Relaxed structures: Na2CuTiS4

In Na2CuTiS4, one Ti atom in 4 was replaced by V, Nb or Ta. All runs used one cell of 32 atoms, in which the atoms and the lattice relaxed.

V substituting for Ti in Na2CuTiS4 (P-6m2), 1 in 4, relaxed in PBEsol (VASP):
{"group": "P-6m2", "cell": {"a": 7.929, "c": 11.826}, "sites": [["Cu", "1b", 0, 0, 0.5], ["Cu", "3k", 0.5003, 0.0007, 0.5], ["Na", "2i", "2/3", "1/3", 0.3118], ["Na", "6n", 0.1666, 0.3332, 0.3198], ["S", "1d", "1/3", "2/3", 0.5], ["S", "1e", "2/3", "1/3", 0], ["S", "2g", 0, 0, 0.1876], ["S", "3j", 0.1622, 0.3244, 0], ["S", "3k", 0.3328, 0.1664, 0.5], ["S", "6n", 0.0072, 0.5036, 0.1926], ["Ti", "3j", 0.5001, 0.0002, 0], ["V", "1a", 0, 0, 0]]}

Nb substituting for Ti in Na2CuTiS4 (P-6m2), 1 in 4, relaxed in PBEsol (VASP):
{"group": "P-6m2", "cell": {"a": 8.026, "c": 11.716}, "sites": [["Cu", "1b", 0, 0, 0.5], ["Cu", "3k", 0.0015, 0.5007, 0.5], ["Na", "2i", "2/3", "1/3", 0.3329], ["Na", "6n", 0.1698, 0.3396, 0.3122], ["Nb", "1a", 0, 0, 0], ["S", "1d", "1/3", "2/3", 0.5], ["S", "1e", "2/3", "1/3", 0], ["S", "2g", 0, 0, 0.1994], ["S", "3j", 0.1683, 0.3366, 0], ["S", "3k", 0.333, 0.1665, 0.5], ["S", "6n", 0.5119, 0.0239, 0.1937], ["Ti", "3j", 0.0009, 0.5005, 0]]}

Ta substituting for Ti in Na2CuTiS4 (P-6m2), 1 in 4, relaxed in PBEsol (VASP):
{"group": "P-6m2", "cell": {"a": 8.037, "c": 11.674}, "sites": [["Cu", "1b", 0, 0, 0.5], ["Cu", "3k", 0.0014, 0.5007, 0.5], ["Na", "2i", "2/3", "1/3", 0.333], ["Na", "6n", 0.1697, 0.3394, 0.3128], ["S", "1d", "1/3", "2/3", 0.5], ["S", "1e", "2/3", "1/3", 0], ["S", "2g", 0, 0, 0.1999], ["S", "3j", 0.1678, 0.3356, 0], ["S", "3k", 0.3329, 0.1665, 0.5], ["S", "6n", 0.5116, 0.0231, 0.1944], ["Ta", "1a", 0, 0, 0], ["Ti", "3j", 0.0005, 0.5002, 0]]}
